Relaxed structures: Pm-3m YZn(110) on P-3m1 CaO2H2(0001)

6 cells of YZn(110) on 10 of CaO2H2(0001), with [1-11] along [1-100]; the film is strained by +2.6% and +0.5% in the plane and −1.1% along its normal. The learned potential PET-MAD placed the film on the substrate, for up to three pairs of terminations. DFT then relaxed up to 6 Å on each side of the interface, with the rest of the substrate held and the rest of the film rigid, and the same atoms of each slab alone.

The interface (40 Ca, 80 H, 80 O, 30 Y and 30 Zn atoms), relaxed in r2SCAN+rVV10:
260
Lattice="0 6.1879 0 -17.8631 0 0 0 0 43.2" pbc="T T F"
H -16.069 1.021 6.717
H -12.496 1.021 6.717
H -8.923 1.021 6.717
H -5.351 1.021 6.717
H -1.778 1.021 6.717
H -17.855 4.114 6.717
H -14.282 4.114 6.717
H -10.71 4.114 6.717
H -7.137 4.114 6.717
H -3.564 4.114 6.717
O -16.073 1.023 7.675
O -12.5 1.023 7.675
O -8.928 1.023 7.675
O -5.355 1.023 7.675
O -1.782 1.023 7.675
O -17.859 4.117 7.675
O -14.287 4.117 7.675
O -10.714 4.117 7.675
O -7.141 4.117 7.675
O -3.569 4.117 7.675
Ca -16.072 3.085 8.808
Ca -12.499 3.085 8.808
Ca -8.926 3.085 8.808
Ca -5.354 3.085 8.808
Ca -1.781 3.085 8.808
Ca -17.858 6.179 8.808
Ca -14.285 6.179 8.808
Ca -10.713 6.179 8.808
Ca -7.14 6.179 8.808
Ca -3.568 6.179 8.808
O -17.858 2.055 9.959
O -14.285 2.055 9.959
O -10.712 2.055 9.959
O -7.14 2.055 9.959
O -3.567 2.055 9.959
O -16.071 5.149 9.959
O -12.499 5.149 9.959
O -8.926 5.149 9.959
O -5.354 5.149 9.959
O -1.781 5.149 9.959
H -14.29 2.052 10.92
H -10.718 2.052 10.92
H -7.145 2.052 10.92
H -3.573 2.052 10.92
H 0 2.052 10.92
H -16.077 5.146 10.92
H -12.504 5.146 10.92
H -8.932 5.146 10.92
H -5.359 5.146 10.92
H -1.786 5.146 10.92
H -16.079 1.031 11.5
H -12.506 1.031 11.5
H -8.934 1.031 11.5
H -5.361 1.031 11.5
H -1.788 1.031 11.5
H -14.293 4.125 11.5
H -10.72 4.125 11.5
H -7.147 4.125 11.5
H -3.575 4.125 11.5
H -0.002 4.125 11.5
O -16.077 1.031 12.461
O -12.504 1.031 12.461
O -8.932 1.031 12.461
O -5.359 1.031 12.461
O -1.786 1.031 12.461
O -14.29 4.125 12.461
O -10.718 4.125 12.461
O -7.145 4.125 12.461
O -3.573 4.125 12.461
O 0 4.125 12.461
Ca -14.29 0 13.61
Ca -10.718 0 13.61
Ca -7.145 0 13.61
Ca -3.573 0 13.61
Ca 0 0 13.61
Ca -16.077 3.094 13.61
Ca -12.504 3.094 13.61
Ca -8.932 3.094 13.61
Ca -5.359 3.094 13.61
Ca -1.786 3.094 13.61
O -14.29 2.063 14.759
O -10.718 2.063 14.759
O -7.145 2.063 14.759
O -3.573 2.063 14.759
O 0 2.063 14.759
O -16.077 5.157 14.759
O -12.504 5.157 14.759
O -8.932 5.157 14.759
O -5.359 5.157 14.759
O -1.786 5.157 14.759
H -14.29 2.063 15.726
H -10.718 2.063 15.726
H -7.145 2.063 15.726
H -3.573 2.063 15.726
H 0 2.063 15.726
H -16.077 5.157 15.726
H -12.504 5.157 15.726
H -8.932 5.157 15.726
H -5.359 5.157 15.726
H -1.786 5.157 15.726
H -16.077 1.031 16.223
H -12.504 1.031 16.223
H -8.932 1.031 16.223
H -5.359 1.031 16.223
H -1.786 1.031 16.223
H -14.29 4.125 16.223
H -10.718 4.125 16.223
H -7.145 4.125 16.223
H -3.573 4.125 16.223
H 0 4.125 16.223
O -16.077 1.031 17.191
O -12.504 1.031 17.191
O -8.932 1.031 17.191
O -5.359 1.031 17.191
O -1.786 1.031 17.191
O -14.29 4.125 17.191
O -10.718 4.125 17.191
O -7.145 4.125 17.191
O -3.573 4.125 17.191
O 0 4.125 17.191
Ca -14.29 0 18.34
Ca -10.718 0 18.34
Ca -7.145 0 18.34
Ca -3.573 0 18.34
Ca 0 0 18.34
Ca -16.077 3.094 18.34
Ca -12.504 3.094 18.34
Ca -8.932 3.094 18.34
Ca -5.359 3.094 18.34
Ca -1.786 3.094 18.34
O -14.29 2.063 19.489
O -10.718 2.063 19.489
O -7.145 2.063 19.489
O -3.573 2.063 19.489
O 0 2.063 19.489
O -16.077 5.157 19.489
O -12.504 5.157 19.489
O -8.932 5.157 19.489
O -5.359 5.157 19.489
O -1.786 5.157 19.489
H -17.807 1.988 20.447
H -10.546 1.983 20.435
H -6.927 2.038 20.427
H -3.676 2.037 20.446
H -14.243 2.096 20.45
H -5.527 4.956 20.418
H -16.138 5.066 20.445
H -12.357 5.206 20.44
H -9.028 5.291 20.438
H -1.758 5.274 20.445
H -15.907 0.862 20.909
H -0.147 4.011 20.873
H -5.285 0.623 20.973
H -1.941 1.102 20.969
H -12.41 1.367 21.029
H -3.349 4.12 21.005
H -8.627 1.411 21.098
H -10.632 3.967 21.134
H -7.465 4.087 21.059
H -14.159 4.347 21.078
O -0.021 4.078 21.826
O -5.31 0.904 21.897
O -16.014 0.98 21.861
O -1.847 0.954 21.917
O -8.839 1.244 22.023
O -12.473 1.29 21.988
O -7.145 4.122 21.968
O -3.463 4.06 21.962
O -14.255 4.302 22.039
O -10.655 4.208 22.066
Ca -5.315 2.993 22.853
Ca -16.085 3.098 22.899
Ca 0.001 6.125 22.905
Ca -10.594 0.155 23.04
Ca -14.183 0.206 23.052
Ca -1.703 3.003 23.146
Ca -3.569 6.09 23.106
Ca -12.467 3.316 23.23
Ca -7.147 6.164 23.168
Ca -8.858 3.235 23.408
O -17.719 1.932 23.917
O -5.441 4.85 24.192
O -3.529 1.928 24.314
O -6.833 2.106 24.287
O -14.364 2.339 24.309
O -1.588 5.17 24.289
O -8.981 5.387 24.286
O -12.405 5.628 24.264
O -10.919 2.043 24.428
O -16.504 4.781 24.584
H -17.699 1.905 24.899
H -3.624 2.756 24.878
H -14.547 1.557 24.969
H -2.279 4.902 24.98
H -5.057 5.232 25.022
H -15.889 5.471 24.986
H -7.14 1.556 25.055
H -12.688 5.1 25.061
H -10.642 2.611 25.194
H -8.376 3.376 25.75
Y -12.168 1.027 26.295
Y -6.198 3.402 26.315
Y -15.069 3.344 26.417
Y -0.253 5.144 26.368
Y -9.111 5.322 26.409
Y -3.197 1.192 26.619
Zn -15.005 0.278 26.807
Zn -3.289 4.282 26.861
Zn -6.152 0.275 26.963
Zn -0.285 2.133 27.002
Zn -9.012 2.316 26.98
Zn -12.117 4.124 26.987
Zn -13.646 2.09 28.802
Zn -4.872 2.207 28.899
Zn -10.827 6.13 28.946
Zn -1.659 0.08 28.958
Zn -16.723 4.147 28.952
Zn -7.696 4.095 28.955
Y -16.601 1.078 29.155
Y -7.738 1.058 29.195
Y -10.691 3.066 29.193
Y -1.806 3.212 29.217
Y -13.71 5.205 29.201
Y -4.732 5.265 29.215
Zn -15.158 0.071 31.612
Zn -6.227 0.071 31.612
Y -12.181 1.102 31.612
Y -3.25 1.102 31.612
Zn -9.204 2.134 31.612
Zn -0.273 2.134 31.612
Y -15.158 3.165 31.612
Y -6.227 3.165 31.612
Zn -12.181 4.196 31.612
Zn -3.25 4.196 31.612
Y -9.204 5.228 31.612
Y -0.273 5.228 31.612
Zn -10.691 0.072 34.119
Zn -1.759 0.072 34.119
Y -16.646 1.099 34.075
Y -7.714 1.099 34.075
Zn -13.668 2.134 34.119
Zn -4.737 2.134 34.119
Y -10.691 3.162 34.075
Y -1.76 3.162 34.075
Zn -16.645 4.197 34.119
Zn -7.714 4.197 34.119
Y -13.668 5.225 34.075
Y -4.737 5.225 34.075
Zn -15.16 0.069 36.49
Zn -6.229 0.069 36.49
Y -12.183 1.103 36.526
Y -3.252 1.103 36.526
Zn -9.206 2.132 36.49
Zn -0.274 2.132 36.49
Y -15.16 3.166 36.526
Y -6.229 3.166 36.526
Zn -12.183 4.195 36.49
Zn -3.252 4.195 36.49
Y -9.206 5.229 36.526
Y -0.275 5.229 36.526

The strained slab of Pm-3m YZn(110) alone (30 Y and 30 Zn atoms), relaxed in r2SCAN+rVV10:
60
Lattice="0 6.1879 0 -17.8631 0 0 0 0 23.04" pbc="T T F"
Y -12.182 1.103 6.597
Y -3.243 1.113 6.597
Y -15.151 3.176 6.597
Y -6.227 3.168 6.597
Y -9.196 5.239 6.597
Y -0.272 5.231 6.597
Zn -15.165 0.083 6.678
Zn -6.215 0.073 6.678
Zn -9.21 2.146 6.678
Zn -0.261 2.135 6.678
Zn -12.168 4.196 6.678
Zn -3.255 4.208 6.678
Zn -10.689 0.079 8.995
Zn -1.756 0.079 8.995
Zn -13.664 2.141 8.995
Zn -4.734 2.142 8.994
Zn -16.643 4.205 8.994
Zn -7.711 4.205 8.995
Y -16.643 1.111 9.067
Y -7.712 1.111 9.063
Y -10.689 3.173 9.066
Y -1.758 3.172 9.063
Y -13.667 5.234 9.063
Y -4.735 5.236 9.066
Zn -15.156 0.077 11.524
Zn -6.224 0.077 11.524
Y -12.179 1.109 11.524
Y -3.247 1.109 11.524
Zn -9.201 2.14 11.524
Zn -0.27 2.14 11.524
Y -15.156 3.171 11.524
Y -6.224 3.171 11.524
Zn -12.179 4.202 11.524
Zn -3.247 4.202 11.524
Y -9.201 5.234 11.524
Y -0.27 5.234 11.524
Zn -10.688 0.078 14.031
Zn -1.757 0.078 14.031
Y -16.643 1.106 13.987
Y -7.711 1.106 13.987
Zn -13.665 2.14 14.031
Zn -4.734 2.14 14.031
Y -10.689 3.168 13.987
Y -1.757 3.168 13.987
Zn -16.643 4.203 14.031
Zn -7.711 4.203 14.031
Y -13.666 5.231 13.987
Y -4.734 5.231 13.987
Zn -15.158 0.075 16.402
Zn -6.226 0.075 16.402
Y -12.181 1.109 16.439
Y -3.249 1.109 16.439
Zn -9.203 2.138 16.402
Zn -0.272 2.138 16.402
Y -15.158 3.172 16.439
Y -6.226 3.172 16.439
Zn -12.18 4.201 16.402
Zn -3.249 4.201 16.402
Y -9.203 5.235 16.439
Y -0.272 5.235 16.439
